Relaxed surfaces of Al4LiPrCo26Ni14B12 (R3m)

Miller indices refer to the conventional cell with roughly a = 7.4 Å, c = 36.4 Å. A slab's termination, or an adsorbate's site, needn't be the most stable one. Unless it was free, the lattice is the bulk crystal's, which may come from another functional.

A (0001) slab (4 Al, 12 B, 26 Co, 1 Li, 14 Ni and 1 Pr atoms, net moment 40.5 μB), relaxed in r2SCAN with the first 41 atoms held:
58
Lattice="7.4109 0 0 -3.7055 6.418 0 0 0 26.9029" pbc="T T F"
Al 0 0 6.34
Co 2.511 0.062 6.696
Co 4.9 0.062 6.696
Co 1.309 2.144 6.696
Co 6.102 2.144 6.696
Co 2.504 4.213 6.696
Co 4.907 4.213 6.696
Ni 0 4.279 7.38
Al 3.705 2.139 7.879
B 0 2.363 8.232
B -1.659 5.236 8.232
B 1.659 5.236 8.232
Co 1.246 0.719 8.666
Co 6.165 0.719 8.666
Co 3.705 4.979 8.666
Ni -1.736 3.276 8.873
Ni 1.736 3.276 8.873
Ni 0 6.283 8.873
Ni 0 2.289 10.286
Ni -1.724 5.274 10.286
Ni 1.724 5.274 10.286
Co 2.439 1.408 10.538
Co 4.972 1.408 10.538
Co 3.705 3.602 10.538
B -1.698 3.298 10.963
B 1.698 3.298 10.963
B 0 6.239 10.963
Al 0 0 11.082
Co 0 4.279 11.683
Co -1.156 2.131 12.572
Co 1.156 2.131 12.572
Li 3.705 2.139 12.606
Co -2.438 4.351 12.572
Co 2.438 4.351 12.572
Co -1.282 6.354 12.572
Co 1.282 6.354 12.572
Co 0 0 13.502
Al 0 4.279 14.049
B 1.702 0.983 14.207
B 5.709 0.983 14.207
B 3.705 4.453 14.207
Co 3.705 0.668 14.649
Co 2.431 2.875 14.649
Co 4.98 2.875 14.649
Ni 0 2.019 14.858
Ni -1.957 5.409 14.858
Ni 1.957 5.409 14.858
Ni 1.699 0.981 16.26
Ni 5.712 0.981 16.26
Ni 3.705 4.456 16.26
Co -1.226 3.571 16.488
Co 1.226 3.571 16.488
Co 0 5.694 16.488
B 0 1.904 16.921
B -2.057 5.466 16.921
B 2.057 5.466 16.921
Ni 0 0 17.57
Pr 3.705 2.139 17.647

A (0001) slab with H added as an adsorbate (4 Al, 12 B, 26 Co, 1 H, 1 Li, 14 Ni and 1 Pr atoms, net moment 40.2 μB), relaxed in r2SCAN with the first 41 atoms held:
59
Lattice="7.4109 0 0 -3.7055 6.418 0 0 0 26.9029" pbc="T T F"
Al 0 0 6.34
Co 2.511 0.062 6.696
Co 4.9 0.062 6.696
Co 1.309 2.144 6.696
Co 6.102 2.144 6.696
Co 2.504 4.213 6.696
Co 4.907 4.213 6.696
Ni 0 4.279 7.38
Al 3.705 2.139 7.879
B 0 2.363 8.232
B -1.659 5.236 8.232
B 1.659 5.236 8.232
Co 1.246 0.719 8.666
Co 6.165 0.719 8.666
Co 3.705 4.979 8.666
Ni -1.736 3.276 8.873
Ni 1.736 3.276 8.873
Ni 0 6.283 8.873
Ni 0 2.289 10.286
Ni -1.724 5.274 10.286
Ni 1.724 5.274 10.286
Co 2.439 1.408 10.538
Co 4.972 1.408 10.538
Co 3.705 3.602 10.538
B -1.698 3.298 10.963
B 1.698 3.298 10.963
B 0 6.239 10.963
Al 0 0 11.082
Co 0 4.279 11.683
Co -1.156 2.131 12.572
Co 1.156 2.131 12.572
Li 3.705 2.139 12.606
Co -2.438 4.351 12.572
Co 2.438 4.351 12.572
Co -1.282 6.354 12.572
Co 1.282 6.354 12.572
Co 0 0 13.502
Al 0 4.279 14.049
B 1.702 0.983 14.207
B 5.709 0.983 14.207
B 3.705 4.453 14.207
Co 3.705 0.672 14.659
Co 2.434 2.873 14.659
Co 4.977 2.873 14.659
Ni 0 2.016 14.858
Ni -1.96 5.41 14.858
Ni 1.96 5.41 14.858
Ni 1.705 0.984 16.263
Ni 5.706 0.984 16.263
Ni 3.705 4.449 16.263
Co -1.226 3.571 16.529
Co 1.226 3.571 16.529
Co 0 5.695 16.529
B 0 1.865 16.898
B -2.091 5.486 16.898
B 2.091 5.486 16.898
H 0 4.279 17.532
Ni 0 0 17.577
Pr 3.705 2.139 17.655

A (0001) slab with H added as an adsorbate (4 Al, 12 B, 26 Co, 1 H, 1 Li, 14 Ni and 1 Pr atoms, net moment 39.6 μB), relaxed in r2SCAN with the first 40 atoms held:
59
Lattice="7.4109 0 0 -3.7055 6.418 0 0 0 26.9029" pbc="T T F"
Ni 0 0 6.838
Pr 3.705 2.139 6.766
B 0 1.901 7.481
B -2.059 5.467 7.481
B 2.059 5.467 7.481
Co -1.227 3.57 7.911
Co 1.227 3.57 7.911
Co 0 5.696 7.911
Ni 1.702 0.982 8.152
Ni 5.709 0.982 8.152
Ni 3.705 4.453 8.152
Ni 0 2.039 9.533
Ni -1.939 5.398 9.533
Ni 1.939 5.398 9.533
Co 3.705 0.62 9.792
Co 2.39 2.899 9.792
Co 5.021 2.899 9.792
B 1.702 0.983 10.196
B 5.709 0.983 10.196
B 3.705 4.453 10.196
Al 0 4.279 10.354
Co 0 0 10.901
Co -1.156 2.131 11.831
Co 1.156 2.131 11.831
Li 3.705 2.139 11.796
Co -2.438 4.351 11.831
Co 2.438 4.351 11.831
Co -1.282 6.354 11.831
Co 1.282 6.354 11.831
Co 0 4.279 12.72
Al 0 0 13.321
B -1.698 3.298 13.44
B 1.698 3.298 13.44
B 0 6.239 13.44
Co 2.439 1.408 13.865
Co 4.972 1.408 13.865
Co 3.705 3.602 13.865
Ni 0 2.289 14.117
Ni -1.724 5.274 14.117
Ni 1.724 5.274 14.117
Ni -1.736 3.283 15.529
Ni 1.736 3.283 15.529
Ni 0 6.281 15.52
Co 1.249 0.726 15.739
Co 6.162 0.726 15.739
Co 3.705 4.986 15.723
B 0 2.391 16.173
B -1.673 5.243 16.164
B 1.673 5.243 16.164
Al 3.705 2.124 16.507
Ni 0 4.287 17.072
Co 2.503 0.05 17.718
Co 4.908 0.05 17.718
Co 1.304 2.138 17.701
Co 6.107 2.138 17.701
Co 2.536 4.193 17.704
Co 4.875 4.193 17.704
Al -3.705 6.417 18.042
H 0 5.427 18.385
